Relaxed surfaces of ZrTaC2 (R-3m)

Miller indices refer to the conventional cell with roughly a = 3.2 Å, c = 15.8 Å. A slab's termination, or an adsorbate's site, needn't be the most stable one. Unless it was free, the lattice is the bulk crystal's, which may come from another functional.

A (10-14) slab (14 C, 7 Ta and 7 Zr atoms), relaxed in PBEsol:
28
Lattice="3.2081 0 0 0 6.4407 0 0 0 28.7198" pbc="T T F"
C 0 3.337 7.494
C 0 6.404 7.547
Zr 1.604 1.639 7.589
Ta 1.604 4.866 7.703
Ta 0 0.048 9.841
C 1.604 1.578 9.818
Zr 0 3.22 9.85
C 1.604 4.907 9.76
C 0 0.068 12.053
Ta 1.604 1.62 12.073
C 0 3.174 12.142
Zr 1.604 4.842 12.078
C 1.604 1.67 14.319
Zr 0 0 14.36
Ta 0 3.22 14.36
C 1.604 4.77 14.401
Zr 1.604 1.598 16.642
C 0 3.267 16.577
Ta 1.604 4.82 16.647
C 0 6.372 16.666
Zr 0 3.221 18.87
C 1.604 4.863 18.902
Ta 0 6.393 18.879
C 1.604 1.534 18.96
Ta 1.604 1.574 21.017
Zr 1.604 4.802 21.131
C 0 0.037 21.173
C 0 3.104 21.226
